Relaxed surfaces of Au3Sb3Ta16C8 (Imm2)

Miller indices refer to the conventional cell with roughly a = 3.1 Å, b = 53.9 Å, c = 5.4 Å. A slab's termination, or an adsorbate's site, needn't be the most stable one. Unless it was free, the lattice is the bulk crystal's, which may come from another functional.

A (010) slab (3 Au, 8 C, 3 Sb and 16 Ta atoms), relaxed in RPBE:
30
Lattice="3.1572 0 0 0 5.4278 0 0 0 39.3916" pbc="T T F"
Sb 0 3.573 7.384
Au 1.579 0.873 7.646
Ta 0 0.01 9.857
Ta 1.579 2.743 9.852
C 1.579 0.916 11.094
C 0 3.64 11.107
Ta 0 1.823 12.344
Ta 1.579 4.54 12.358
Ta 0 0.002 14.829
Ta 1.579 2.718 14.826
C 1.579 0.912 16.067
C 0 3.612 16.074
Ta 0 1.794 17.322
Ta 1.579 4.539 17.318
Au 1.579 0.892 19.696
Sb 0 3.566 19.696
Ta 0 1.794 22.069
Ta 1.579 4.539 22.073
C 1.579 0.912 23.325
C 0 3.612 23.317
Ta 0 0.002 24.562
Ta 1.579 2.718 24.566
Ta 0 1.823 27.047
Ta 1.579 4.54 27.034
C 1.579 0.916 28.298
C 0 3.64 28.285
Ta 0 0.01 29.535
Ta 1.579 2.743 29.54
Au 1.579 0.873 31.746
Sb 0 3.573 32.008

A (010) slab with H added as an adsorbate (6 Au, 16 C, 1 H, 6 Sb and 32 Ta atoms), relaxed in RPBE with the first 32 atoms held:
61
Lattice="3.1572 5.4278 0 -3.1572 5.4278 0 0 0 39.3916" pbc="T T F"
Sb 0 3.573 6.134
Sb 0 9.001 6.134
Au -1.579 6.301 6.396
Au 1.579 6.301 6.396
Ta 0 0.01 8.607
Ta -1.579 2.743 8.602
Ta 1.579 2.743 8.602
Ta 0 5.437 8.607
C -1.579 6.344 9.844
C 1.579 6.344 9.844
C 0 3.64 9.857
C 0 9.068 9.857
Ta 0 1.823 11.094
Ta -1.579 4.54 11.108
Ta 1.579 4.54 11.108
Ta 0 7.251 11.094
Ta 0 0.002 13.579
Ta -1.579 2.718 13.576
Ta 1.579 2.718 13.576
Ta 0 5.429 13.579
C 0 3.612 14.824
C -1.579 6.339 14.817
C 1.579 6.339 14.817
C 0 9.04 14.824
Ta 0 1.794 16.072
Ta -1.579 4.539 16.068
Ta 1.579 4.539 16.068
Ta 0 7.222 16.072
Sb 0 3.566 18.446
Au -1.579 6.32 18.446
Au 1.579 6.32 18.446
Sb 0 8.993 18.446
Ta 0 1.786 20.818
Ta -1.579 4.531 20.817
Ta 1.578 4.53 20.818
Ta -0.001 7.214 20.818
C 0.001 3.604 22.062
C -1.579 6.331 22.069
C 1.578 6.332 22.069
C -0.001 9.032 22.062
Ta 0 5.421 23.303
Ta -1.579 8.136 23.311
Ta 1.578 8.14 23.307
Ta -0.001 10.849 23.303
Ta -0.005 1.821 25.788
Ta -1.579 4.531 25.781
Ta 1.578 4.535 25.784
Ta 0.005 7.249 25.788
C -0.001 3.636 27.032
C -1.579 6.338 27.015
C 1.578 6.341 27.043
C 0 9.063 27.032
Ta -1.579 2.74 28.298
Ta -3.143 5.448 28.276
Ta -0.015 5.448 28.276
Ta -1.579 8.133 28.27
Au 1.58 6.275 30.475
Au -1.583 6.328 30.632
Sb 0.02 3.567 30.737
Sb -0.019 8.989 30.738
H -1.596 6.244 32.29

A (010) slab with H added as an adsorbate (6 Au, 16 C, 1 H, 6 Sb and 32 Ta atoms), relaxed in RPBE with the first 32 atoms held:
61
Lattice="3.1572 5.4278 0 -3.1572 5.4278 0 0 0 39.3916" pbc="T T F"
Sb 0 3.573 6.134
Sb 0 9.001 6.134
Au -1.579 6.301 6.396
Au 1.579 6.301 6.396
Ta 0 0.01 8.607
Ta -1.579 2.743 8.602
Ta 1.579 2.743 8.602
Ta 0 5.437 8.607
C -1.579 6.344 9.844
C 1.579 6.344 9.844
C 0 3.64 9.857
C 0 9.068 9.857
Ta 0 1.823 11.094
Ta -1.579 4.54 11.108
Ta 1.579 4.54 11.108
Ta 0 7.251 11.094
Ta 0 0.002 13.579
Ta -1.579 2.718 13.576
Ta 1.579 2.718 13.576
Ta 0 5.429 13.579
C 0 3.612 14.824
C -1.579 6.339 14.817
C 1.579 6.339 14.817
C 0 9.04 14.824
Ta 0 1.794 16.072
Ta -1.579 4.539 16.068
Ta 1.579 4.539 16.068
Ta 0 7.222 16.072
Sb 0 3.566 18.446
Au -1.579 6.32 18.446
Au 1.579 6.32 18.446
Sb 0 8.993 18.446
Ta 0 1.793 20.815
Ta -1.579 4.536 20.817
Ta 1.579 4.536 20.819
Ta 0 7.221 20.815
C 0.001 3.611 22.062
C -1.579 6.338 22.069
C 1.579 6.338 22.069
C -0.001 9.038 22.062
Ta -1.579 2.714 23.31
Ta 1.579 2.715 23.318
Ta 0.002 5.429 23.306
Ta 3.155 5.429 23.306
Ta 0.001 1.828 25.784
Ta -1.579 4.538 25.768
Ta 1.579 4.541 25.772
Ta -0.001 7.256 25.784
C -0.003 3.645 27.03
C -1.579 6.341 27.037
C 1.579 6.342 27.006
C 0.003 9.072 27.03
Ta -0.008 0.018 28.277
Ta -1.579 2.725 28.299
Ta 1.579 2.742 28.285
Ta 0.008 5.446 28.277
H -1.579 4.542 28.957
Au 1.579 6.203 30.53
Au -1.579 6.368 30.562
Sb 0.017 3.503 30.821
Sb -0.017 8.931 30.821

A (010) slab (6 Au, 16 C, 6 Sb and 32 Ta atoms), relaxed in RPBE with the first 32 atoms held:
60
Lattice="3.1572 5.4278 0 -3.1572 5.4278 0 0 0 39.3916" pbc="T T F"
Sb 0 3.573 6.134
Sb 0 9.001 6.134
Au -1.579 6.301 6.396
Au 1.579 6.301 6.396
Ta 0 0.01 8.607
Ta -1.579 2.743 8.602
Ta 1.579 2.743 8.602
Ta 0 5.437 8.607
C -1.579 6.344 9.844
C 1.579 6.344 9.844
C 0 3.64 9.857
C 0 9.068 9.857
Ta 0 1.823 11.094
Ta -1.579 4.54 11.108
Ta 1.579 4.54 11.108
Ta 0 7.251 11.094
Ta 0 0.002 13.579
Ta -1.579 2.718 13.576
Ta 1.579 2.718 13.576
Ta 0 5.429 13.579
C 0 3.612 14.824
C -1.579 6.339 14.817
C 1.579 6.339 14.817
C 0 9.04 14.824
Ta 0 1.794 16.072
Ta -1.579 4.539 16.068
Ta 1.579 4.539 16.068
Ta 0 7.222 16.072
Sb 0 3.566 18.446
Au -1.579 6.32 18.446
Au 1.579 6.32 18.446
Sb 0 8.993 18.446
Ta 0 1.795 20.818
Ta -1.579 4.537 20.821
Ta 1.579 4.537 20.821
Ta 0 7.223 20.818
C 0 3.614 22.062
C -1.579 6.337 22.068
C 1.579 6.337 22.068
C 0 9.041 22.062
Ta 0 0 23.302
Ta -1.579 2.717 23.305
Ta 1.579 2.717 23.305
Ta 0 5.428 23.303
Ta 0 1.829 25.793
Ta -1.579 4.541 25.797
Ta 1.579 4.541 25.797
Ta 0 7.257 25.793
C 0 3.634 27.026
C -1.579 6.353 27.033
C 1.579 6.353 27.033
C 0 9.062 27.027
Ta 0 0.014 28.248
Ta 0 5.442 28.248
Ta -1.578 2.732 28.265
Ta 1.578 2.732 28.265
Au -1.581 4.603 30.46
Au 1.581 4.603 30.46
Sb 0 1.908 30.703
Sb 0 7.333 30.703
